Relaxed structures: P-3m1 CaMg2Bi2(01-11) on P-4m2 InGaSb2(001) [zincblende (100)]

3 cells of CaMg2Bi2(01-11) on 6 of InGaSb2(001), with [11-2-3] along [010]; the film is strained by +0.9% and −4.8% in the plane and +1.5% along its normal. The learned potential PET-MAD placed the film on the substrate, for up to three pairs of terminations. DFT then relaxed up to 6 Å on each side of the interface, with the rest of the substrate held and the rest of the film rigid, and the same atoms of each slab alone.

The interface (42 Bi, 21 Ca, 24 Ga, 24 In, 42 Mg and 48 Sb atoms), relaxed in r2SCAN+rVV10:
201
Lattice="0 8.8893 0 -13.3339 -4.4447 0 0 0 64" pbc="T T F"
In -8.892 0.01 7.146
In -0.002 0.01 7.146
In -4.447 4.455 7.146
Sb -8.891 -2.664 7.296
Sb -4.446 1.781 7.296
Sb -8.893 2.684 7.297
Sb -0.004 2.684 7.297
Sb -0.002 6.226 7.296
Sb -4.448 7.128 7.297
Ga -11.115 -2.218 8.841
Ga -6.673 -2.216 8.842
Ga -11.118 2.229 8.842
Ga -6.671 2.226 8.841
Ga -2.228 2.229 8.842
Ga -2.226 6.671 8.841
Sb -11.089 0.004 10.368
Sb -6.689 0.006 10.369
Sb -2.2 0.004 10.368
Sb -6.644 4.449 10.368
Sb -11.134 4.451 10.369
Sb -2.244 4.451 10.369
In -8.889 0 12.067
In -4.445 0 12.067
In 0 0 12.067
In -8.889 4.445 12.067
In -4.445 4.445 12.067
In 0 4.445 12.067
Sb -8.889 -2.222 13.774
Sb -8.889 2.222 13.774
Sb -4.445 2.222 13.774
Sb 0 2.222 13.774
Sb -4.445 6.667 13.774
Sb 0 6.667 13.774
Ga -11.112 -2.222 15.261
Ga -6.667 -2.222 15.261
Ga -11.112 2.222 15.261
Ga -6.667 2.222 15.261
Ga -2.222 2.222 15.261
Ga -2.222 6.667 15.261
Sb -11.112 0 16.748
Sb -6.667 0 16.748
Sb -2.222 0 16.748
Sb -11.112 4.445 16.748
Sb -6.667 4.445 16.748
Sb -2.222 4.445 16.748
In -8.889 0 18.455
In -4.445 0 18.455
In 0 0 18.455
In -8.889 4.445 18.455
In -4.445 4.445 18.455
In 0 4.445 18.455
Sb -8.889 -2.222 20.163
Sb -8.889 2.222 20.163
Sb -4.445 2.222 20.163
Sb 0 2.222 20.163
Sb -4.445 6.667 20.163
Sb 0 6.667 20.163
Ga -11.112 -2.222 21.649
Ga -6.667 -2.222 21.649
Ga -11.112 2.222 21.649
Ga -6.667 2.222 21.649
Ga -2.222 2.222 21.649
Ga -2.222 6.667 21.649
Sb -11.112 0 23.136
Sb -6.667 0 23.136
Sb -2.222 0 23.136
Sb -11.112 4.445 23.136
Sb -6.667 4.445 23.136
Sb -2.222 4.445 23.136
In -8.889 0 24.843
In -4.445 0 24.843
In 0 0 24.843
In -8.889 4.445 24.843
In -4.445 4.445 24.843
In 0 4.445 24.843
Sb -8.98 -2.196 26.53
Sb -13.266 2.196 26.506
Sb -4.651 6.663 26.466
Sb -13.292 -2.198 26.613
Sb -8.817 2.248 26.636
Sb -4.448 2.218 26.554
Ga -2.313 6.542 27.677
Ga -2.216 2.405 28.016
Ga -6.846 -2.276 28.074
Ga -11.096 2.117 28.103
Ga -11.088 -1.983 28.154
Ga -6.579 2.263 28.203
Sb -2.486 -0.092 29.08
In -10.759 4.586 29.366
Sb -2.662 4.611 29.457
Sb -6.8 -0.081 29.603
Sb -6.196 4.563 29.698
Sb -11.069 0.092 29.876
Sb -0.095 7.815 30.152
In -4.426 -0.943 30.99
In -0.36 4.993 31.047
Bi -8.611 3.866 31.299
Mg -8.713 0.954 31.465
Bi -4.032 2.181 31.637
Bi -12.72 -3.235 31.727
Ca -7.109 -2.319 32.522
Ca -3.202 5.092 32.867
Mg -0.074 7.279 33.117
Mg -6.377 2.85 33.156
Mg -1.84 1.468 33.313
Mg -10.573 4.558 33.326
Ca -11.944 -0.641 33.384
Mg -4.609 0.177 33.595
Bi -7.288 0.376 34.434
Bi -11.071 2.048 34.568
Bi -2.378 7.767 34.762
Bi -5.699 4.975 35.046
Bi -9.994 -2.328 35.209
Bi -1.211 3.549 35.197
Mg -6.412 2.438 36.451
Mg -1.902 1.051 36.612
Mg -10.798 4.069 36.585
Ca -0.382 6.243 36.742
Ca -4.952 -1.216 36.767
Ca -9.42 0.355 36.806
Mg -3.536 4.061 36.813
Mg -7.898 5.511 36.847
Mg -12.373 -1.897 36.852
Bi -13.092 -4.344 38.285
Bi -4.203 1.582 38.285
Bi -8.648 3.064 38.285
Bi -7.414 -1.316 38.823
Bi -11.859 0.165 38.823
Bi -2.97 6.092 38.823
Mg -12.539 -2.305 40.254
Mg -3.649 3.621 40.254
Mg -8.094 5.102 40.254
Ca -2.228 -0.07 40.388
Ca -6.672 1.411 40.388
Ca -11.117 2.893 40.388
Mg -9.697 -0.794 40.522
Mg -0.808 5.132 40.522
Mg -5.253 6.614 40.522
Bi -10.374 -3.267 41.953
Bi -1.485 2.66 41.953
Bi -5.929 4.141 41.953
Bi -4.696 -0.239 42.491
Bi -9.141 1.243 42.491
Bi -0.252 7.169 42.491
Mg -9.82 -1.228 43.922
Mg -0.931 4.698 43.922
Mg -5.376 6.179 43.922
Ca -12.843 -3.438 44.056
Ca -3.954 2.489 44.056
Ca -8.399 3.97 44.056
Mg -6.979 0.283 44.19
Mg -11.424 1.765 44.19
Mg -2.535 7.691 44.19
Bi -7.656 -2.189 45.621
Bi -12.101 -0.708 45.621
Bi -3.211 5.218 45.621
Bi -1.978 0.838 46.159
Bi -6.423 2.32 46.159
Bi -10.867 3.801 46.159
Mg -7.102 -0.151 47.59
Mg -11.547 1.33 47.59
Mg -2.658 7.257 47.59
Ca -10.125 -2.36 47.724
Ca -1.236 3.566 47.724
Ca -5.681 5.047 47.724
Mg -4.261 1.36 47.858
Mg -8.706 2.842 47.858
Mg -13.15 4.323 47.858
Bi -4.938 -1.112 49.289
Bi -9.382 0.369 49.289
Bi -0.493 6.296 49.289
Bi -12.594 -2.529 49.827
Bi -3.705 3.397 49.827
Bi -8.149 4.879 49.827
Mg -4.384 0.926 51.259
Mg -8.829 2.408 51.259
Mg -13.274 3.889 51.259
Ca -7.397 -1.311 51.429
Ca -11.841 0.171 51.429
Ca -2.952 6.097 51.429
Mg -10.414 -3.435 51.573
Mg -1.525 2.491 51.573
Mg -5.97 3.973 51.573
Bi -2.236 -0.013 52.904
Bi -6.681 1.468 52.904
Bi -11.126 2.95 52.904
Bi -9.822 -1.504 53.679
Bi -0.933 4.422 53.679
Bi -5.378 5.903 53.679
Ca -4.734 -0.056 54.854
Ca -9.178 1.425 54.854
Ca -0.289 7.352 54.854
Mg -12.301 -1.606 55.08
Mg -3.412 4.321 55.08
Mg -7.856 5.802 55.08
Mg -1.767 1.725 55.267
Mg -6.212 3.206 55.267
Mg -10.657 4.688 55.267
Bi -12.938 -3.657 56.902
Bi -4.049 2.27 56.902
Bi -8.494 3.751 56.902

The strained slab of P-3m1 CaMg2Bi2(01-11) alone (42 Bi, 21 Ca and 42 Mg atoms), relaxed in r2SCAN+rVV10:
105
Lattice="0 8.8893 0 -13.3339 -4.4447 0 0 0 40.32" pbc="T T F"
Bi -12.735 -3.22 7.343
Bi -3.845 2.707 7.343
Bi -8.291 4.189 7.343
Mg -1.68 1.793 8.923
Mg -6.124 3.275 8.922
Mg -10.569 4.756 8.923
Mg -4.475 0.687 9.198
Mg -8.919 2.169 9.197
Mg -0.03 8.094 9.197
Ca -7.608 -2.4 9.413
Ca -12.053 -0.918 9.414
Ca -3.164 5.008 9.414
Bi -6.973 0.52 10.56
Bi -11.417 2.001 10.56
Bi -2.528 7.928 10.56
Bi -10.1 -2.423 11.346
Bi -1.211 3.504 11.346
Bi -5.655 4.985 11.345
Mg -1.948 1.005 12.623
Mg -6.393 2.486 12.623
Mg -10.838 3.968 12.623
Ca -4.964 -1.124 12.777
Ca -9.409 0.358 12.777
Ca -0.519 6.284 12.777
Mg -12.39 -1.883 13.013
Mg -3.501 4.044 13.013
Mg -7.946 5.525 13.013
Bi -13.11 -4.336 14.377
Bi -4.221 1.59 14.377
Bi -8.666 3.072 14.377
Bi -7.433 -1.308 14.915
Bi -11.877 0.173 14.915
Bi -2.988 6.1 14.915
Mg -12.557 -2.297 16.346
Mg -3.668 3.629 16.346
Mg -8.112 5.11 16.346
Ca -2.246 -0.062 16.48
Ca -6.69 1.419 16.48
Ca -11.135 2.901 16.48
Mg -9.716 -0.786 16.614
Mg -0.826 5.14 16.614
Mg -5.271 6.622 16.614
Bi -10.392 -3.259 18.045
Bi -1.503 2.668 18.045
Bi -5.948 4.149 18.045
Bi -4.715 -0.231 18.584
Bi -9.159 1.251 18.584
Bi -0.27 7.177 18.584
Mg -9.839 -1.22 20.015
Mg -0.949 4.706 20.015
Mg -5.394 6.187 20.015
Ca -12.862 -3.43 20.148
Ca -3.972 2.497 20.148
Ca -8.417 3.978 20.148
Mg -6.998 0.291 20.282
Mg -11.442 1.773 20.282
Mg -2.553 7.699 20.282
Bi -7.674 -2.181 21.713
Bi -12.119 -0.7 21.713
Bi -3.229 5.226 21.713
Bi -1.996 0.846 22.252
Bi -6.441 2.328 22.252
Bi -10.886 3.809 22.252
Mg -7.12 -0.143 23.683
Mg -11.565 1.338 23.683
Mg -2.676 7.265 23.683
Ca -10.143 -2.352 23.816
Ca -1.254 3.574 23.816
Ca -5.699 5.055 23.816
Mg -4.279 1.368 23.95
Mg -8.724 2.85 23.95
Mg -13.169 4.331 23.95
Bi -4.956 -1.104 25.381
Bi -9.401 0.377 25.381
Bi -0.511 6.304 25.381
Bi -12.612 -2.521 25.92
Bi -3.723 3.405 25.92
Bi -8.168 4.886 25.92
Mg -4.402 0.934 27.351
Mg -8.847 2.416 27.351
Mg -13.292 3.897 27.351
Ca -7.415 -1.303 27.521
Ca -11.86 0.179 27.521
Ca -2.97 6.105 27.521
Mg -10.432 -3.427 27.665
Mg -1.543 2.499 27.665
Mg -5.988 3.981 27.665
Bi -2.255 -0.005 28.996
Bi -6.699 1.476 28.996
Bi -11.144 2.958 28.996
Bi -9.841 -1.496 29.771
Bi -0.951 4.43 29.771
Bi -5.396 5.911 29.771
Ca -4.752 -0.048 30.946
Ca -9.197 1.433 30.946
Ca -0.307 7.359 30.946
Mg -12.319 -1.598 31.172
Mg -3.43 4.329 31.172
Mg -7.874 5.81 31.172
Mg -1.786 1.733 31.359
Mg -6.23 3.214 31.359
Mg -10.675 4.696 31.359
Bi -12.956 -3.649 32.994
Bi -4.067 2.277 32.994
Bi -8.512 3.759 32.994

The interface (42 Bi, 21 Ca, 24 Ga, 24 In, 42 Mg and 48 Sb atoms), relaxed in r2SCAN+rVV10:
201
Lattice="0 8.8893 0 -13.3339 -4.4447 0 0 0 64" pbc="T T F"
Ga -11.11 -2.22 6.993
Sb -6.661 -0.277 7
Sb -11.11 0.282 7.005
Sb -2.221 0.282 7.005
Ga -6.665 2.224 6.993
Sb -11.106 4.168 7
Sb -2.216 4.168 7
Sb -6.666 4.727 7.005
Ga -2.22 6.669 6.993
In -13.331 -4.441 8.786
In -8.887 0.003 8.786
In -4.445 0.004 8.789
In -8.889 4.449 8.789
In -4.442 4.448 8.786
In 0 4.449 8.789
Sb -13.329 -2.22 10.521
Sb -8.894 -2.218 10.521
Sb -8.884 2.225 10.521
Sb -4.45 2.226 10.521
Sb -4.439 6.67 10.521
Sb -0.005 6.671 10.521
Ga -11.112 -2.222 11.989
Ga -6.667 -2.222 11.989
Ga -11.112 2.222 11.989
Ga -6.667 2.222 11.989
Ga -2.222 2.222 11.989
Ga -2.222 6.667 11.989
Sb -11.112 0 13.476
Sb -6.667 0 13.476
Sb -2.222 0 13.476
Sb -11.112 4.445 13.476
Sb -6.667 4.445 13.476
Sb -2.222 4.445 13.476
In -8.889 0 15.183
In -4.445 0 15.183
In 0 0 15.183
In -8.889 4.445 15.183
In -4.445 4.445 15.183
In 0 4.445 15.183
Sb -8.889 -2.222 16.89
Sb -8.889 2.222 16.89
Sb -4.445 2.222 16.89
Sb 0 2.222 16.89
Sb -4.445 6.667 16.89
Sb 0 6.667 16.89
Ga -11.112 -2.222 18.377
Ga -6.667 -2.222 18.377
Ga -11.112 2.222 18.377
Ga -6.667 2.222 18.377
Ga -2.222 2.222 18.377
Ga -2.222 6.667 18.377
Sb -11.112 0 19.864
Sb -6.667 0 19.864
Sb -2.222 0 19.864
Sb -11.112 4.445 19.864
Sb -6.667 4.445 19.864
Sb -2.222 4.445 19.864
In -8.889 0 21.571
In -4.445 0 21.571
In 0 0 21.571
In -8.889 4.445 21.571
In -4.445 4.445 21.571
In 0 4.445 21.571
Sb -8.889 -2.222 23.279
Sb -8.889 2.222 23.279
Sb -4.445 2.222 23.279
Sb 0 2.222 23.279
Sb -4.445 6.667 23.279
Sb 0 6.667 23.279
Ga -11.112 -2.222 24.765
Ga -6.667 -2.222 24.765
Ga -11.112 2.222 24.765
Ga -6.667 2.222 24.765
Ga -2.222 2.222 24.765
Ga -2.222 6.667 24.765
Sb -2.375 -0.013 26.25
Sb -6.661 0.063 26.245
Sb -10.987 4.419 26.185
Sb -6.626 4.4 26.229
Sb -11.097 0.034 26.272
Sb -2.184 4.455 26.324
In -13.328 4.326 27.629
In -13.253 0.325 28.047
In -8.881 0.256 27.984
In -4.433 4.207 28.033
In -8.827 4.407 28.024
In -4.54 0.113 28.134
Ga -8.166 -2.002 29.131
Sb -0.087 2.18 29.241
Sb -5.428 6.539 29.276
Sb -0.078 6.994 29.789
Sb -8.593 2.316 29.947
Sb -10.906 -3.301 30.069
Sb -4.373 2.188 30.101
Ga -11.011 2.97 30.991
Ga -1.91 1.595 31.128
Bi -9.394 -1.404 31.674
Bi -0.674 4.277 31.873
Bi -4.831 6.219 32.009
Mg -5.683 3.514 32.547
Mg -10.282 4.818 33.046
Ca -4.175 0.124 33.117
Ca -9.074 1.474 33.106
Ca -0.035 7.235 33.079
Mg -7.307 -2.436 33.366
Mg -11.806 -1.003 33.427
Mg -2.762 4.995 33.541
Mg -1.315 2.111 33.636
Bi -7.962 3.969 34.638
Bi -12.429 -3.491 34.909
Bi -3.836 2.663 34.87
Bi -6.94 -0.209 35.166
Bi -11.368 1.192 35.288
Bi -2.467 7.228 35.324
Mg -7.601 6.154 36.64
Mg -12.036 -1.272 36.735
Mg -3.167 4.736 36.763
Mg -4.797 -1.172 36.948
Ca -1.718 0.973 36.946
Ca -6.199 2.441 36.931
Ca -10.519 3.877 36.899
Mg -9.178 0.266 36.956
Mg -0.297 6.216 36.977
Bi -9.881 -2.196 38.428
Bi -0.992 3.731 38.428
Bi -5.436 5.212 38.428
Bi -4.203 0.832 38.967
Bi -8.648 2.314 38.967
Bi -13.093 3.795 38.967
Mg -9.328 -0.157 40.398
Mg -0.438 5.769 40.398
Mg -4.883 7.25 40.398
Ca -12.351 -2.366 40.532
Ca -3.461 3.56 40.532
Ca -7.906 5.041 40.532
Mg -2.042 -0.127 40.666
Mg -6.486 1.354 40.666
Mg -10.931 2.836 40.666
Bi -7.163 -1.118 42.096
Bi -11.608 0.363 42.096
Bi -2.718 6.29 42.096
Bi -1.485 1.909 42.635
Bi -5.93 3.391 42.635
Bi -10.375 4.873 42.635
Mg -2.165 -0.562 44.066
Mg -6.609 0.92 44.066
Mg -11.054 2.401 44.066
Ca -9.632 -1.289 44.2
Ca -0.743 4.637 44.2
Ca -5.188 6.119 44.2
Mg -12.658 -3.495 44.334
Mg -3.768 2.431 44.334
Mg -8.213 3.913 44.334
Bi -4.445 -0.041 45.765
Bi -8.89 1.44 45.765
Bi 0 7.367 45.765
Bi -12.101 -1.458 46.303
Bi -3.212 4.468 46.303
Bi -7.657 5.95 46.303
Mg -12.781 -3.929 47.734
Mg -3.891 1.997 47.734
Mg -8.336 3.479 47.734
Ca -6.914 -0.212 47.868
Ca -11.359 1.269 47.868
Ca -2.47 7.196 47.868
Mg -9.94 -2.418 48.002
Mg -1.05 3.509 48.002
Mg -5.495 4.99 48.002
Bi -1.727 1.036 49.433
Bi -6.171 2.518 49.433
Bi -10.616 3.999 49.433
Bi -9.383 -0.381 49.971
Bi -0.494 5.545 49.971
Bi -4.938 7.027 49.971
Mg -10.063 -2.852 51.402
Mg -1.173 3.074 51.402
Mg -5.618 4.556 51.402
Ca -4.186 0.838 51.573
Ca -8.63 2.319 51.573
Ca -13.075 3.801 51.573
Mg -7.203 -1.287 51.716
Mg -11.648 0.195 51.716
Mg -2.759 6.121 51.716
Bi -12.359 -2.31 53.047
Bi -3.47 3.616 53.047
Bi -7.915 5.098 53.047
Bi -6.612 0.644 53.822
Bi -11.056 2.125 53.822
Bi -2.167 8.052 53.822
Ca -1.523 2.092 54.997
Ca -5.967 3.574 54.997
Ca -10.412 5.055 54.997
Mg -4.645 -0.939 55.224
Mg -9.09 0.543 55.224
Mg -0.201 6.469 55.224
Mg -7.446 -2.053 55.411
Mg -11.89 -0.572 55.411
Mg -3.001 5.355 55.411
Bi -9.727 -1.508 57.046
Bi -0.838 4.418 57.046
Bi -5.283 5.899 57.046
